Relaxed crystal structures

CrNiSb (F-43m), relaxed in PBE:
{"group": "F-43m", "cell": {"a": 5.893}, "sites": [["Cr", "4a", 0, 0, 0], ["Ni", "4c", 0.25, 0.25, 0.25], ["Sb", "4b", 0.5, 0.5, 0.5]]}
